Relaxed structures: amorphous Zr50Ti35Bi15 oxide

A learned potential made each cell by melting and quenching, and DFT then relaxed it at 0 K.

A cell of the glass, with its volume free (Bi6O67Ti12Zr17), relaxed in r2SCAN+rVV10:
102
Lattice="11.0232 0 0 0 11.0232 0 0 0 11.0232" pbc="T T T"
O 5.019 1.349 0.319
Ti 4.485 4.978 0.336
Zr 8.482 8.919 0.475
O 6.597 8.43 0.661
Zr 9.342 1.187 0.751
O 3.674 9.145 0.823
Zr 1.885 10.361 0.857
Zr 1.398 4.091 0.97
O 10.966 10.964 0.999
O 0.091 5.613 1.06
O 3.409 3.547 1.2
O 4.236 6.63 1.24
O 6.004 4.302 1.438
O 8.671 5.786 1.428
O 2.563 1.122 1.49
Ti 5.848 2.369 1.543
O 10.339 2.803 1.5
O 7.491 1.609 1.793
O 9.895 8.252 1.811
O 8.752 10.549 1.962
Zr 5.116 8.293 2.145
O 1.414 9.49 2.735
Zr 7.335 5.221 2.828
Zr 10.313 6.411 2.836
O 5.861 10.183 2.752
O 1.371 3.324 2.935
O 4.959 1.934 2.996
Ti 3.1 2.174 2.991
O 1.571 6.305 3.181
O 6.331 6.996 3.183
Zr 10.354 9.876 3.178
Ti 7.34 11.001 3.2
Ti 10.423 2.889 3.362
O 8.661 3.598 3.379
O 10.503 0.981 3.664
Ti 1.945 8.05 3.818
O 3.811 8.204 3.837
O 3.536 3.952 3.931
O 8.648 6.354 4.003
O 8.235 9.535 4.046
O 10.875 7.922 4.066
O 10.872 4.716 4.194
O 2.602 1.286 4.417
Ti 1.931 4.771 4.411
O 6.529 4.158 4.49
O 7.445 1.26 4.589
Zr 7.413 7.842 4.972
Ti 7.856 2.976 5.193
O 10.518 9.973 5.322
O 9.823 2.639 5.351
Zr 4.807 4.698 5.443
O 3.115 5.91 5.411
O 1.823 8.428 5.578
O 5.98 9.152 5.692
O 1.57 3.585 5.848
O 5.892 6.536 5.823
Zr 10.557 0.792 5.95
Bi 4.106 7.932 6.062
O 4.667 2.768 6.186
Ti 10.453 4.42 6.191
Zr 10.731 7.982 6.16
Zr 2.783 1.891 6.387
O 8.772 7.793 6.404
O 8.682 4.546 6.479
Bi 6.109 0.107 6.647
O 0.286 6.038 6.572
O 3.861 0.007 6.794
O 7.224 2.521 6.937
O 1.193 0.766 7.001
O 9.217 0.75 7.429
O 4.833 4.965 7.513
O 10.682 3.513 7.768
O 0.227 8.707 7.953
Zr 5.377 3.01 8.182
Bi 2.48 10.007 8.158
Bi 6.431 6.158 8.346
O 7.18 10.015 8.329
O 3.242 2.446 8.352
Zr 8.805 3.124 8.36
Bi 1.748 5.229 8.478
O 2.647 7.128 8.478
O 5.642 1.078 8.745
O 7.027 4.181 8.858
Ti 8.663 10.844 8.98
O 4.277 8.974 9.064
O 0.099 6.232 9.503
Ti 10.923 8.107 9.586
O 9.057 1.607 9.792
O 9.789 9.666 9.834
O 2.65 0.147 10.025
O 4.688 3.632 10.05
O 9.274 4.231 10.028
O 5.097 6.283 10
O 9.081 7.367 10.227
Bi 5.598 10.457 10.226
Zr 3.216 2.107 10.416
Zr 3.41 7.55 10.361
O 1.378 2.945 10.457
O 1.396 8.632 10.54
O 2.583 5.481 10.694
O 7.807 10.788 10.744
Ti 9.684 5.691 10.831

A cell of the glass, with its volume free (Bi4O64Ti12Zr17), relaxed in r2SCAN+rVV10:
97
Lattice="10.6578 0 0 0 10.6578 0 0 0 10.6578" pbc="T T T"
O 9.662 2.805 0.083
O 8.818 5.438 0.073
O 3.548 3.44 0.241
O 3.624 8.895 0.204
Zr 5.151 4.905 0.341
O 6.245 8.93 0.251
Bi 1.191 2.91 0.645
O 9.557 10.624 0.675
O 2.77 0.841 0.845
Ti 4.262 1.87 0.794
Zr 7.972 3.658 0.764
Bi 2.153 6.743 0.809
O 5.986 2.736 1.199
Zr 7.493 7.137 1.195
O 1.022 9.227 1.263
O 6.808 5.163 1.645
O 6.837 0.087 2.127
O 1.527 5.088 2.236
O 8.675 8.55 2.224
Bi 4.603 9.173 2.209
O 8.295 2.146 2.322
O 4.285 5.13 2.334
O 5.745 7.393 2.369
Zr 8.811 10.633 2.637
O 4.504 1.355 2.731
Ti 6.357 1.676 2.792
O 9.605 4.496 2.797
O 2.866 7.864 2.796
O 0.167 7.279 2.995
Ti 1.323 8.888 2.957
O 2.328 2.762 3.116
Ti 2.907 4.464 3.414
Ti 0.227 5.59 3.594
O 2.468 10.295 3.57
O 7.767 6.454 3.661
O 6.674 3.623 3.789
Zr 5.833 5.723 3.778
O 10.508 9.737 3.865
Ti 3 1.274 3.995
Zr 8.773 3.208 4.097
O 9.671 1.337 4.316
Zr 8.917 7.948 4.312
O 7.884 9.725 4.304
O 6.628 1.196 4.569
O 1.778 5.267 4.681
O 4.256 4.12 4.766
O 4.349 6.741 5.035
O 10.233 6.586 5.316
Ti 0.083 0.32 5.416
O 4.137 1.605 5.435
O 10.275 3.922 5.437
O 1.671 1.447 5.461
O 4.979 9.456 5.48
Zr 5.909 2.833 5.65
O 6.196 5.133 5.945
O 7.945 3.133 5.997
O 7.538 7.943 5.986
Zr 6.769 10.007 5.954
O 1.634 9.3 6.229
O 9.654 9.702 6.25
Zr 3.515 8.394 6.369
Zr 4.013 5.302 6.512
Zr 0.728 5.432 6.599
Ti 2.929 2.239 6.766
O 2.417 6.655 6.932
Ti 9.465 3.033 7.036
O 2.31 4.002 6.964
O 6.411 1.102 7.07
O 10.304 1.409 7.195
O 4.804 3.27 7.406
Bi 7.138 6.448 7.399
O 5.017 6.835 7.638
Zr 0.197 8.748 7.55
O 2.876 1.083 8.028
O 10.21 4.418 8.029
O 10.469 6.844 8.008
O 3.714 9.114 8.246
O 6.6 8.98 8.258
O 8.349 2.58 8.456
Zr 6.24 2.047 8.809
O 9.466 9.818 8.885
O 1.134 9.246 9.3
Zr 9.623 1.21 9.389
Zr 4.904 7.936 9.526
Ti 10.267 5.662 9.643
Ti 7.505 9.546 9.7
Zr 2.684 10.556 9.675
O 7.494 0.74 9.835
O 0.967 1.323 9.762
O 6.524 3.862 9.799
O 4.781 1.028 9.894
O 3.831 6.212 10.103
O 1.085 4.808 10.191
O 6.305 6.514 10.181
O 8.582 8.126 10.323
O 0.158 7.171 10.609
Ti 10.289 9.009 10.609

A cell of the glass, with its volume free (Bi6O67Ti12Zr17), relaxed in r2SCAN+rVV10:
102
Lattice="10.9582 0 0 0 10.9582 0 0 0 10.9582" pbc="T T T"
Ti 2.975 2.797 0.066
O 5.826 0.417 0.329
O 10.515 10.306 0.413
O 9.937 1.911 0.462
Zr 8.555 3.592 0.533
O 3.735 4.692 0.543
Ti 1.633 10.55 0.461
O 9.913 5.302 0.626
Bi 9.481 8.452 0.603
Zr 4.315 8.052 0.676
O 7.89 10.102 0.834
O 6.587 4.187 0.934
O 3.096 9.7 1.061
O 7.655 1.887 1.462
Zr 5.675 2.421 1.489
Zr 9.342 0.512 1.9
O 3.197 2.463 1.893
O 0.563 7.903 1.945
Ti 6.351 10.482 1.94
Ti 3.688 5.034 2.29
O 1.067 10.954 2.35
O 5.505 8.941 2.378
O 4.131 6.831 2.451
O 8.905 4.144 2.564
Bi 10.748 5.792 2.642
O 9.744 9.584 2.805
O 5.299 0.872 2.859
O 4.98 3.978 3.052
Ti 0.722 9.28 3.086
O 2.116 5.004 3.217
O 7.564 10.836 3.265
Bi 2.937 1.157 3.621
O 9.877 1.578 3.588
Ti 9.193 3.168 4.027
O 2.471 8.985 3.966
O 7.279 2.654 4.123
Zr 4.446 8.23 4.109
Bi 6.657 4.896 4.176
O 9.34 6.711 4.183
O 10.734 4.288 4.421
Zr 6.425 0.961 4.727
O 1.829 2.64 4.708
Bi 8.83 8.885 4.731
O 5.516 6.7 4.949
O 0.035 9.12 4.878
Ti 1.734 4.603 5.032
O 4.511 1.798 5.109
O 5.29 9.909 5.178
O 1.037 6.367 5.433
O 8.549 4.28 5.581
O 7.923 0.043 5.773
Zr 10.052 5.761 5.977
O 3.682 7.945 6.004
Zr 1.758 8.831 6.021
O 3.249 4.651 6.104
O 5.898 4.34 6.187
Bi 0.489 1.884 6.35
O 1.735 10.862 6.399
O 0.648 4.144 6.739
O 9.126 7.659 6.73
O 6.537 1.944 6.936
Zr 4.801 6.116 6.909
Zr 4.466 2.513 6.956
Zr 4.902 9.608 7.175
Ti 7.956 0.636 7.498
O 2.409 2.332 7.487
Zr 7.597 3.895 7.515
O 0.538 8.388 7.518
O 9.021 2.227 7.63
O 9.502 10.357 7.582
O 5.793 7.894 7.718
O 4.231 0.592 7.807
O 9.122 5.257 7.769
O 3.028 9.232 7.971
Ti 9.684 8.709 8.123
Zr 2.192 4.492 8.156
O 3.196 6.393 8.169
O 6.531 10.493 8.182
O 6.332 5.635 8.333
O 4.323 4.029 8.41
Zr 2.297 0.25 8.453
O 0.393 1.202 8.621
O 0.823 5.885 8.744
Zr 1.808 7.713 9.12
Ti 6.702 7.385 9.405
O 8.294 0.722 9.544
Ti 9.879 1.788 9.471
O 7.252 3.52 9.525
O 8.135 8.837 9.451
Zr 9.963 5.671 9.592
O 9.794 3.606 9.702
O 10.548 7.777 9.747
O 1.51 9.746 9.78
O 1.84 3.658 9.957
Zr 5.558 4.586 10.06
O 8.084 6.391 10.061
Ti 6.936 10.438 10.06
O 5.71 8.947 10.3
O 2.396 1.043 10.516
O 4.759 2.622 10.6
O 5.49 6.564 10.633
O 2.707 7.342 10.812

A cell of the glass, with its volume free (Bi4O64Ti12Zr17), relaxed in r2SCAN+rVV10:
97
Lattice="10.7263 0 0 0 10.7263 0 0 0 10.7263" pbc="T T T"
Ti 6.676 10.151 0.022
O 3.103 7.193 0.141
O 10.631 7.292 0.083
O 10.133 4.396 0.34
O 7.789 2.634 0.386
Bi 10.479 9.345 0.767
O 5.066 9.3 1.02
O 3.777 1.493 1.085
O 5.507 3.56 1.134
O 3.218 5.04 1.276
Zr 9.59 2.531 1.364
O 7.733 5.848 1.406
Ti 6.047 5.381 1.634
Zr 9.776 5.939 1.613
O 7.312 10.651 1.619
O 1.611 8.99 1.717
Zr 6.164 1.723 1.809
Zr 3.259 10.261 1.792
Zr 2.925 3.157 1.853
O 1.042 2.701 2.144
O 5.036 6.77 2.205
Zr 2.723 6.966 2.163
O 9.454 8.238 2.28
O 0.865 6.155 2.564
O 10.091 0.971 2.819
O 9.727 4.035 2.85
O 5.032 0.375 3.02
O 7.687 2.331 2.996
Bi 5.665 8.69 3.125
O 3.548 8.65 3.158
O 2.42 0.771 3.347
O 4.131 3.067 3.541
O 6.277 4.752 3.483
Ti 0.903 1.696 3.746
O 9.187 6.092 3.791
O 3.046 5.688 3.869
Ti 9.442 7.931 4.083
Zr 8.148 4.045 4.181
Ti 4.549 4.868 4.405
Bi 8.609 0.638 4.49
O 1.429 3.402 4.544
Zr 0.457 5.305 4.534
Ti 4.177 1.206 4.564
O 7.663 7.999 4.702
O 0.348 7.383 5.04
O 9.81 9.482 5.037
O 5.184 6.706 5.094
O 10.604 1.314 5.323
O 5.633 1.886 5.42
O 4.32 10.305 5.455
O 8.139 2.485 5.603
O 9.774 4.383 5.61
Ti 6.835 6.761 5.766
O 2.832 1.646 5.874
O 7.354 5.044 5.921
O 4.086 4.336 6.072
Ti 2.376 3.557 6.197
O 1.628 5.306 6.259
O 1.565 9.986 6.303
Ti 0.187 8.727 6.461
Bi 3.095 7.022 6.669
O 7.254 10.472 6.891
Ti 3.258 10.552 6.94
Ti 6.221 1.241 7.012
Zr 8.601 3.764 7.24
Zr 0.459 1.025 7.273
O 9.501 7.685 7.284
O 6.773 7.469 7.436
O 1.549 3.025 7.695
O 1.255 7.697 7.745
O 10.045 10.096 7.669
O 3.682 9.009 7.823
O 4.68 0.85 7.957
O 9.857 2.32 8.054
O 7.038 2.458 8.088
Zr 8.189 9.105 8.077
O 2.147 0.691 8.402
O 9.931 4.856 8.358
O 4.074 6.502 8.511
O 7.338 4.889 8.633
Zr 10.581 6.646 8.842
O 4.508 3.381 9.232
Ti 6.809 6.606 9.153
O 1.495 5.385 9.353
Zr 0.414 3.452 9.463
O 8.417 7.222 9.484
O 6.132 8.558 9.591
Zr 3.57 1.497 9.676
Zr 6.437 3.475 9.826
Zr 4.085 8.495 9.753
Zr 3.378 5.12 9.937
O 8.28 10.002 9.86
O 5.82 1.041 10.412
O 2.349 3.115 10.396
O 5.675 5.605 10.409
O 3.14 10.197 10.411
O 10.614 1.821 10.572

A cell of the glass, with its volume free (Bi6O67Ti12Zr17), relaxed in r2SCAN+rVV10:
102
Lattice="10.7747 0 0 0 10.7747 0 0 0 10.7747" pbc="T T T"
Zr 2.583 6.358 0.048
O 8.679 7.611 0.12
O 0.93 5.047 0.299
Ti 0.963 9.33 0.31
O 3.422 4.423 0.353
O 10.004 9.958 0.402
O 3.164 8.413 0.541
O 4.627 10.704 0.488
Ti 6.974 6.958 0.655
O 0.824 7.502 0.731
O 8.858 2.143 0.82
O 6.566 3.361 0.781
O 7.53 10.671 0.822
Zr 10.046 6.199 1.04
O 5.44 5.875 1.052
Ti 9.121 0.451 1.443
O 3.137 1.811 1.627
Ti 8.143 3.861 1.637
O 8.035 5.706 1.851
O 10.185 4.315 2.246
O 1.395 9.727 2.184
O 0.579 1.747 2.285
O 2.958 6.424 2.265
Bi 2.588 3.796 2.371
O 6.614 7.626 2.438
Ti 2.818 8.378 2.651
O 9.934 7.2 2.894
Ti 2.207 0.62 3.007
Zr 5.057 6.07 3.017
O 3.595 10.16 3.051
O 9.113 0.591 3.232
Ti 10.251 2.801 3.325
O 4.496 4.074 3.294
O 8.21 3.194 3.392
Bi 5.921 9.759 3.43
O 4.363 7.879 3.76
Zr 8.104 7.041 3.904
Bi 10.595 9.368 4.122
O 6.488 1.108 4.177
O 2.961 2.019 4.221
O 6.652 5.589 4.175
O 8.027 9.113 4.198
O 1.869 8.159 4.259
O 0.888 3.663 4.352
O 1.243 0.302 4.541
Bi 0.484 5.909 4.492
Zr 4.966 2.324 4.676
O 9.208 5.42 4.845
Ti 8.399 0.846 5.066
O 10.002 2.101 5.067
Zr 7.695 4.139 5.397
O 4.893 9.708 5.439
O 5.757 3.763 5.625
Zr 1.212 2.067 5.777
O 10.039 7.886 5.792
Zr 3.346 8.442 5.809
O 9.595 10.451 5.778
O 7.37 7.442 5.872
O 3.93 6.57 6.256
O 8.079 2.239 6.418
O 7.352 10.53 6.371
O 1.208 6.171 6.497
Ti 8.425 8.912 6.478
O 5.048 1.495 6.648
O 2.539 0.973 6.819
O 2.405 3.579 6.828
O 1.764 9.097 6.916
O 7.724 4.996 7.229
Zr 5.577 10.418 7.286
Bi 6.129 6.687 7.544
O 0.103 1.264 7.603
Zr 2.878 5.477 7.585
Zr 0.284 7.589 7.782
O 4.475 8.718 7.831
Ti 9.062 1.963 7.999
Zr 3.727 2.376 7.959
O 7.142 8.603 8.014
O 9.504 9.008 8.114
O 4.511 4.274 8.227
Zr 1.587 10.756 8.317
O 10.023 3.528 8.485
O 9.69 6.289 8.649
O 3.719 0.144 8.833
Ti 8.609 4.907 8.89
O 1.681 6.415 8.911
O 7.62 2.914 8.992
O 6.313 10.655 9.226
O 8.702 0.651 9.25
O 1.018 8.946 9.268
O 2.259 2.291 9.39
O 4.157 6.426 9.481
O 6.95 5.718 9.727
Zr 8.136 9.38 9.693
O 4.917 2.307 9.873
Zr 4.505 9.157 9.935
Zr 5.212 4.494 10.208
Zr 6.942 1.591 10.315
Bi 0.266 3.114 10.443
O 1.829 0.143 10.531
O 6.275 8.398 10.51
Ti 3.472 1.182 10.704
O 9.153 4.536 10.74

A cell of the glass, with its volume free (Bi4O64Ti12Zr17), relaxed in r2SCAN+rVV10:
97
Lattice="10.5553 0 0 0 10.5553 0 0 0 10.5553" pbc="T T T"
O 3.181 6.586 0.087
O 3.243 10.125 0.245
O 0.642 6.813 0.271
O 6.245 8.376 0.364
O 4.256 1.837 0.642
Zr 1.923 5.114 0.841
Zr 2.229 8.283 0.775
Zr 5.127 10.043 1.002
O 0.019 0.629 1.105
Zr 2.204 1.122 1.132
Bi 8.573 1.909 1.141
Zr 5.066 6.542 1.05
Bi 8.333 8.046 1.131
O 4.011 4.547 1.178
Ti 5.268 3.306 1.318
O 6.674 4.878 1.259
O 6.756 0.721 1.721
O 4.087 8.235 1.725
O 1.705 3.268 1.853
O 1.738 9.78 2.214
O 9.389 5.986 2.418
O 6.984 7.07 2.505
O 1.823 6.298 2.55
O 8.435 3.404 2.828
Ti 7.816 5.192 2.772
O 4.743 10.413 2.94
Ti 10.457 10.362 2.921
O 9.855 8.672 3.013
O 2.74 1.362 3.149
O 5.558 3.067 3.125
O 8.955 0.897 3.228
O 4.812 6.095 3.156
Ti 2.123 2.976 3.715
Zr 0.134 6.94 3.746
Zr 6.483 0.663 3.802
O 3.276 4.378 4.071
Zr 2.985 9.922 4.118
O 7.101 9.371 4.238
Zr 3.112 6.581 4.275
O 1.773 8.157 4.298
O 0.46 2.678 4.37
Zr 6.069 7.494 4.369
O 0.796 0.036 4.45
Ti 9.099 2.648 4.538
Ti 5.142 4.417 4.479
O 6.946 5.342 4.474
O 4.255 8.339 4.586
O 9.256 6.864 5.1
O 7.345 2.004 5.188
O 1.305 5.811 5.207
O 4.955 0.643 5.267
O 9.087 4.158 5.432
O 2.712 2.247 5.568
O 4.688 6.001 5.63
O 9.535 1.369 6.024
Bi 8.718 8.945 5.959
O 4.962 3.585 6.076
O 6.956 7.589 6.15
O 2.605 10.206 6.133
Zr 1.031 1.202 6.157
Ti 4.339 1.829 6.397
Zr 8.29 5.708 6.54
Ti 1.398 5.862 7.011
Zr 7.943 1.688 7.241
O 2.584 4.44 7.292
O 0.79 7.67 7.344
O 7.55 10.28 7.318
O 3.032 6.831 7.509
O 0.781 2.716 7.601
O 6.593 5.323 7.61
O 5.956 1.968 7.664
Zr 4.506 5.33 7.715
O 8.764 7.473 7.672
Zr 2.478 8.928 7.712
O 0.613 10.441 7.72
O 10.336 5.383 7.941
O 8.383 3.762 7.98
O 3.502 1.439 8.121
O 4.367 8.998 8.156
Bi 6.41 8.76 8.536
Ti 2.373 3.025 8.62
Ti 10.059 3.574 8.864
O 9.336 1.565 8.989
O 4.123 3.678 9.01
Zr 10.234 7.516 9.094
Ti 5.102 1.808 9.273
Ti 0.05 0.238 9.404
O 1.419 8.933 9.547
Zr 7.299 4.851 9.623
O 5.509 5.959 9.645
O 5.868 0.193 9.662
O 1.306 4.147 9.716
O 9.434 9.332 9.739
O 1.493 1.555 9.813
O 8.407 6.552 10.094
O 6.395 2.967 10.241
O 9.185 3.92 10.41
